Relaxed structures: R3c BiFeO3(11-20) on Pm-3m SrTiO3(110)

1 cell of BiFeO3(11-20) on 2 of SrTiO3(110), with [1-10-1] along [1-10]; the film is strained by −0.7% and −1.5% in the plane and +0.7% along its normal. The learned potential PET-MAD placed the film on the substrate, for up to three pairs of terminations. DFT then relaxed up to 6 Å on each side of the interface, with the rest of the substrate held and the rest of the film rigid, and the same atoms of each slab alone.

The strained slab of R3c BiFeO3(11-20) alone (14 Bi, 14 Fe and 42 O atoms), relaxed in r2SCAN+rVV10:
70
Lattice="0 5.5182 0 -7.804 0 0 0 0 33.6" pbc="T T F"
O -1.519 1.114 7.042
O -6.044 1.678 7.4
O -3.97 0.104 7.972
Bi -0.178 2.266 8.12
Bi -4.191 2.448 8.317
Fe -2.162 0.106 8.473
Fe -5.79 0.048 8.595
O -7.702 0.246 8.931
O -2.348 1.655 9.623
O -5.374 3.996 9.623
O -5.29 1.347 9.964
O -2.093 4.438 10.018
O -7.77 2.948 10.799
Fe -5.901 2.723 11.207
Fe -1.977 2.688 11.158
Bi -0.231 5.18 11.199
Bi -4.013 5.183 11.299
O -3.864 2.991 11.664
O -5.978 4.47 12.308
O -1.553 1.351 12.496
O -1.594 4.106 12.709
O -5.965 1.69 12.851
O -3.879 0.236 13.625
Bi -4.146 2.479 13.995
Bi -0.244 2.479 13.999
Fe -5.905 5.5 13.988
Fe -2.003 5.5 14.006
O -7.78 0.238 14.369
O -2.064 1.691 15.14
O -5.488 4.158 15.293
O -5.489 1.4 15.498
O -2.063 4.449 15.651
O -7.781 2.995 16.424
Fe -5.905 2.741 16.805
Fe -2.003 2.74 16.787
Bi -4.146 5.238 16.799
Bi -0.244 5.239 16.794
O -3.878 2.997 17.169
O -5.966 4.45 17.94
O -1.586 1.399 18.093
O -1.587 4.16 18.297
O -5.965 1.69 18.45
O -3.879 0.236 19.224
Bi -4.146 2.479 19.594
Bi -0.244 2.479 19.598
Fe -5.905 5.5 19.587
Fe -2.003 5.5 19.605
O -7.78 0.238 19.968
O -2.064 1.691 20.739
O -5.488 4.158 20.892
O -5.498 1.383 21.066
O -2.044 4.459 21.236
O -7.74 3.015 21.941
Bi -4.088 5.214 22.344
Bi -0.106 5.211 22.268
Fe -5.861 2.721 22.407
Fe -1.988 2.764 22.369
O -3.871 2.995 22.732
O -1.388 1.421 23.586
O -5.968 4.456 23.56
O -1.497 4.046 23.896
O -6.16 1.717 23.981
O -3.757 0.23 24.602
Fe -1.908 0.08 24.906
Fe -6.097 0.087 25.022
Bi -0.296 2.423 25.256
O -0.093 0.168 25.531
Bi -4.126 2.193 25.491
O -2.149 1.592 26.159
O -5.418 0.917 26.512

The interface (14 Bi, 14 Fe, 84 O, 14 Sr and 14 Ti atoms), relaxed in r2SCAN+rVV10:
140
Lattice="0 5.5182 0 -7.804 0 0 0 0 51.84" pbc="T T F"
O -5.85 4.438 6.818
O -1.948 4.438 6.818
O -7.802 2.602 7.723
O -3.9 2.602 7.723
Ti -5.852 3.034 7.846
Ti -1.95 3.034 7.846
Sr -7.802 0.075 7.9
Sr -3.901 0.075 7.9
O -5.852 1.203 9.136
O -1.95 1.203 9.136
O -5.854 3.964 9.397
O -1.952 3.964 9.397
Ti -5.851 0.065 10.624
Ti -1.949 0.065 10.624
O -3.902 5.502 10.632
O 0 5.502 10.632
Sr -7.803 2.793 10.67
Sr -3.901 2.793 10.67
O -5.853 1.38 12.017
O -1.951 1.38 12.017
O -5.853 4.139 12.017
O -1.951 4.139 12.017
Sr -3.902 0 13.396
Sr 0 0 13.396
Ti -5.853 2.759 13.396
O -3.902 2.759 13.396
Ti -1.951 2.759 13.396
O 0 2.759 13.396
O -5.853 1.38 14.776
O -1.951 1.38 14.776
O -5.853 4.139 14.776
O -1.951 4.139 14.776
Ti -5.853 0 16.155
O -3.902 0 16.155
Ti -1.951 0 16.155
O 0 0 16.155
Sr -3.902 2.759 16.155
Sr 0 2.759 16.155
O -5.853 1.38 17.535
O -1.951 1.38 17.535
O -5.853 4.139 17.535
O -1.951 4.139 17.535
Sr -3.902 0 18.914
Sr 0 0 18.914
Ti -5.853 2.759 18.914
O -3.902 2.759 18.914
Ti -1.951 2.759 18.914
O 0 2.759 18.914
O -1.964 1.345 20.248
O -5.838 1.413 20.317
O -1.985 4.105 20.324
O -5.803 4.168 20.266
Sr -3.912 2.765 21.629
Sr -0.013 2.774 21.649
O -7.794 5.481 21.569
O -3.896 0.046 21.74
Ti -1.958 0.01 21.677
Ti -5.888 5.511 21.667
O -1.788 1.455 22.956
O -5.905 4.108 23.008
O -5.974 1.336 23.099
O -1.892 4.224 23.12
O -3.882 2.688 24.185
Sr -3.925 0.026 24.381
Sr -0.042 0.032 24.381
Ti -2.046 2.725 24.424
Ti -5.9 2.76 24.422
O -7.779 2.852 24.596
O -2.042 1.232 25.639
O -5.516 4.16 25.728
O -5.683 1.478 25.888
O -2.14 3.929 25.954
O -7.794 5.26 26.869
Fe -5.923 0.084 27.19
Fe -1.985 0.097 27.176
Bi -4.168 3.085 27.194
Bi -0.229 3.086 27.203
O -3.907 5.309 27.546
O -6.04 3.753 28.33
O -1.546 1.386 28.538
O -1.583 4.124 28.668
O -6.033 1.003 28.893
O -3.9 2.519 29.591
Bi -4.145 0.284 30.012
Bi -0.255 0.273 30.002
Fe -5.918 2.772 30.008
Fe -2.019 2.782 30.005
O -7.795 2.504 30.415
O -2.131 1.038 31.146
O -5.46 4.145 31.293
O -5.448 1.386 31.509
O -2.078 3.815 31.66
O -7.796 5.27 32.434
Fe -5.92 0.006 32.814
Fe -2.018 0.006 32.796
Bi -4.161 3.027 32.808
Bi -0.26 3.026 32.804
O -3.894 5.268 33.178
O -5.981 3.814 33.949
O -1.601 1.348 34.102
O -1.602 4.105 34.306
O -5.98 1.056 34.459
O -3.894 2.511 35.233
Bi -4.162 0.267 35.603
Bi -0.259 0.268 35.607
Fe -5.92 2.765 35.596
Fe -2.018 2.765 35.614
O -7.795 2.509 35.977
O -2.079 1.055 36.749
O -5.503 4.107 36.901
O -5.504 1.346 37.106
O -2.078 3.815 37.259
O -7.796 5.27 38.032
Fe -5.92 0.006 38.413
Fe -2.018 0.006 38.395
Bi -4.161 3.027 38.407
Bi -0.26 3.026 38.403
O -3.894 5.268 38.777
O -5.981 3.814 39.548
O -1.601 1.348 39.701
O -1.591 4.117 39.906
O -6.015 1.067 40.025
O -3.854 2.554 40.72
Bi -4.032 0.321 41.043
Bi -0.215 0.293 41.181
Fe -5.912 2.806 41.215
Fe -2.005 2.845 41.279
O -0.006 2.492 41.629
O -2.18 1.089 42.286
O -5.225 1.435 42.522
O -5.548 4.055 42.65
O -2.317 3.88 42.914
O -7.645 0.256 43.54
Fe -5.808 0.24 43.861
Fe -2.396 5.512 43.862
Bi -4.274 2.941 44.075
Bi -0.273 2.276 44.26
O -4.174 5.143 44.561
O -6.074 1.818 45.004
O -1.821 1.133 45.136

The strained slab of R3c BiFeO3(11-20) alone (14 Bi, 14 Fe and 42 O atoms), relaxed in r2SCAN+rVV10:
70
Lattice="0 5.5182 0 -7.804 0 0 0 0 33.6" pbc="T T F"
O -5.78 1.441 7.353
O -2.114 1.811 7.36
O -0.137 5.152 7.826
Bi -4.074 2.391 8.202
Bi -0.266 2.941 8.301
Fe -1.878 0.211 8.431
Fe -6.14 0.031 8.481
O -3.823 0.271 8.776
O -6.156 3.85 9.478
O -1.638 4.06 9.686
O -1.306 1.403 9.812
O -6.127 1.031 10.138
O -3.883 2.471 10.67
Fe -5.903 2.834 11.102
Bi -4.104 0.288 11.204
Fe -1.989 2.81 11.162
Bi -0.151 0.284 11.302
O -7.769 2.51 11.691
O -2.16 1.06 12.334
O -5.453 4.126 12.473
O -5.42 1.382 12.691
O -2.063 3.827 12.852
O -7.781 5.282 13.626
Fe -5.905 0.018 14.006
Fe -2.003 0.018 13.988
Bi -4.146 3.039 14
Bi -0.244 3.038 13.996
O -3.878 5.28 14.37
O -5.966 3.826 15.141
O -1.586 1.36 15.294
O -1.587 4.117 15.498
O -5.965 1.068 15.651
O -3.879 2.523 16.425
Bi -4.146 0.279 16.795
Bi -0.244 0.28 16.799
Fe -5.905 2.777 16.788
Fe -2.003 2.777 16.806
O -7.78 2.521 17.169
O -2.064 1.067 17.941
O -5.488 4.119 18.093
O -5.489 1.358 18.298
O -2.063 3.827 18.451
O -7.781 5.282 19.224
Fe -5.905 0.018 19.605
Fe -2.003 0.018 19.587
Bi -4.146 3.039 19.599
Bi -0.244 3.038 19.594
O -3.878 5.28 19.968
O -5.966 3.826 20.74
O -1.586 1.36 20.893
O -1.576 4.129 21.098
O -6 1.079 21.217
O -3.839 2.566 21.912
Bi -4.017 0.333 22.235
Bi -0.2 0.305 22.373
Fe -5.897 2.818 22.407
Fe -1.99 2.857 22.471
O -7.795 2.504 22.821
O -2.165 1.101 23.478
O -5.21 1.447 23.714
O -5.532 4.067 23.842
O -2.301 3.892 24.106
O -7.63 0.268 24.732
Fe -2.38 0.006 25.054
Fe -5.792 0.252 25.053
Bi -4.259 2.953 25.267
Bi -0.257 2.288 25.452
O -4.159 5.155 25.753
O -6.059 1.83 26.196
O -1.806 1.145 26.328

The interface (14 Bi, 14 Fe, 84 O, 14 Sr and 14 Ti atoms), relaxed in r2SCAN+rVV10:
140
Lattice="0 5.5182 0 -7.804 0 0 0 0 51.2" pbc="T T F"
O -5.85 4.438 6.515
O -1.948 4.438 6.515
O -7.802 2.602 7.421
O -3.9 2.602 7.421
Ti -5.852 3.034 7.544
Ti -1.95 3.034 7.544
Sr -7.802 0.075 7.597
Sr -3.901 0.075 7.597
O -5.852 1.203 8.834
O -1.95 1.203 8.834
O -5.854 3.964 9.094
O -1.952 3.964 9.094
Ti -5.851 0.065 10.321
Ti -1.949 0.065 10.321
O -3.902 5.502 10.329
O 0 5.502 10.329
Sr -7.803 2.793 10.367
Sr -3.901 2.793 10.367
O -5.853 1.38 11.714
O -1.951 1.38 11.714
O -5.853 4.139 11.714
O -1.951 4.139 11.714
Sr -3.902 0 13.093
Sr 0 0 13.093
Ti -5.853 2.759 13.093
O -3.902 2.759 13.093
Ti -1.951 2.759 13.093
O 0 2.759 13.093
O -5.853 1.38 14.473
O -1.951 1.38 14.473
O -5.853 4.139 14.473
O -1.951 4.139 14.473
Ti -5.853 0 15.852
O -3.902 0 15.852
Ti -1.951 0 15.852
O 0 0 15.852
Sr -3.902 2.759 15.852
Sr 0 2.759 15.852
O -5.853 1.38 17.232
O -1.951 1.38 17.232
O -5.853 4.139 17.232
O -1.951 4.139 17.232
Sr -3.902 0 18.611
Sr 0 0 18.611
Ti -5.853 2.759 18.611
O -3.902 2.759 18.611
Ti -1.951 2.759 18.611
O 0 2.759 18.611
O -5.866 1.345 19.945
O -1.936 1.413 20.015
O -5.887 4.105 20.021
O -1.901 4.169 19.963
Sr -3.915 2.774 21.346
Sr -0.009 2.766 21.326
O -3.892 5.481 21.266
O -7.798 0.046 21.437
Ti -5.86 0.01 21.374
Ti -1.985 5.511 21.364
O -5.69 1.455 22.653
O -2.003 4.107 22.704
O -2.072 1.336 22.797
O -5.794 4.224 22.817
O -7.784 2.688 23.882
Sr -3.943 0.032 24.078
Sr -0.023 0.026 24.078
Ti -5.948 2.725 24.121
Ti -1.998 2.76 24.119
O -3.877 2.853 24.293
O -5.944 1.232 25.336
O -1.613 4.161 25.425
O -1.78 1.479 25.586
O -6.042 3.93 25.65
O -3.892 5.26 26.566
Fe -5.887 0.097 26.872
Fe -2.021 0.084 26.887
Bi -4.131 3.086 26.9
Bi -0.265 3.085 26.891
O -0.006 5.31 27.243
O -2.138 3.753 28.027
O -5.448 1.386 28.234
O -5.484 4.125 28.365
O -2.131 1.003 28.59
O -7.801 2.52 29.288
Bi -4.157 0.274 29.698
Bi -0.243 0.284 29.709
Fe -5.921 2.783 29.701
Fe -2.016 2.772 29.704
O -3.892 2.505 30.112
O -6.033 1.039 30.843
O -1.558 4.146 30.989
O -1.546 1.387 31.205
O -5.979 3.816 31.356
O -3.894 5.271 32.13
Fe -5.92 0.007 32.493
Fe -2.018 0.006 32.511
Bi -4.161 3.027 32.5
Bi -0.259 3.028 32.504
O -7.795 5.269 32.874
O -2.079 3.815 33.646
O -5.503 1.349 33.798
O -5.503 4.106 34.003
O -2.078 1.057 34.156
O -7.796 2.511 34.929
Bi -4.161 0.269 35.304
Bi -0.259 0.268 35.3
Fe -5.92 2.765 35.31
Fe -2.018 2.766 35.292
O -3.893 2.51 35.674
O -5.981 1.056 36.445
O -1.601 4.108 36.598
O -1.601 1.347 36.802
O -5.979 3.816 36.955
O -3.894 5.271 37.729
Fe -5.92 0.007 38.092
Fe -2.018 0.006 38.11
Bi -4.161 3.027 38.099
Bi -0.259 3.028 38.103
O -7.795 5.269 38.473
O -2.079 3.815 39.245
O -5.503 1.349 39.397
O -5.497 4.126 39.563
O -2.115 1.03 39.762
O -0.039 2.534 40.495
Bi -4.216 0.277 40.845
Bi -0.261 0.258 40.892
Fe -5.973 2.792 40.878
Fe -1.977 2.776 40.906
O -3.848 2.51 41.255
O -6.012 1.118 41.923
O -1.575 4.207 42.144
O -5.932 3.879 42.402
O -1.537 1.389 42.48
Fe -2.133 0.014 43.538
Bi -4.159 3.208 43.535
O -4.057 0.013 43.553
Fe -5.852 0.646 43.749
Bi -0.108 3.367 43.948
O -7.347 5.343 44.292
O -5.696 2.239 44.666
O -1.927 4.261 44.801

The strained slab of R3c BiFeO3(11-20) alone (14 Bi, 14 Fe and 42 O atoms), relaxed in r2SCAN+rVV10:
70
Lattice="0 5.5182 0 -7.804 0 0 0 0 33.6" pbc="T T F"
O -1.881 1.445 7.368
O -6.017 1.814 7.373
O -4.038 5.154 7.84
Bi -0.173 2.394 8.215
Bi -4.168 2.943 8.313
Fe -5.78 0.213 8.443
Fe -2.237 0.033 8.495
O -7.726 0.273 8.786
O -2.253 3.85 9.489
O -5.542 4.063 9.699
O -5.208 1.404 9.825
O -2.225 1.031 10.152
O -7.785 2.472 10.682
Fe -2.001 2.835 11.115
Bi -0.202 0.289 11.216
Fe -5.891 2.81 11.175
Bi -4.054 0.284 11.316
O -3.867 2.511 11.703
O -6.063 1.061 12.347
O -1.55 4.127 12.486
O -1.517 1.383 12.703
O -5.964 3.828 12.864
O -3.878 5.283 13.638
Fe -5.904 0.019 14.001
Fe -2.003 0.019 14.019
Bi -4.146 3.039 14.008
Bi -0.243 3.04 14.012
O -7.78 5.281 14.382
O -2.063 3.827 15.154
O -5.487 1.361 15.307
O -5.488 4.118 15.511
O -2.062 1.069 15.664
O -7.78 2.524 16.438
Bi -4.145 0.281 16.812
Bi -0.244 0.28 16.808
Fe -5.905 2.778 16.819
Fe -2.002 2.778 16.8
O -3.878 2.522 17.182
O -5.965 1.068 17.953
O -1.585 4.12 18.106
O -1.586 1.359 18.31
O -5.964 3.828 18.463
O -3.878 5.283 19.237
Fe -5.904 0.019 19.6
Fe -2.003 0.019 19.618
Bi -4.146 3.039 19.607
Bi -0.243 3.04 19.611
O -7.78 5.281 19.981
O -2.063 3.827 20.753
O -5.487 1.361 20.905
O -5.482 4.138 21.071
O -2.099 1.042 21.27
O -0.023 2.546 22.003
Bi -4.2 0.289 22.354
Bi -0.245 0.27 22.4
Fe -5.958 2.805 22.387
Fe -1.961 2.788 22.415
O -3.833 2.523 22.763
O -5.997 1.131 23.432
O -1.559 4.22 23.652
O -5.917 3.892 23.911
O -1.522 1.401 23.988
Fe -2.118 0.026 25.046
Bi -4.143 3.221 25.043
O -4.041 0.025 25.061
Fe -5.837 0.658 25.257
Bi -0.093 3.379 25.456
O -7.331 5.355 25.8
O -5.68 2.251 26.174
O -1.912 4.273 26.309
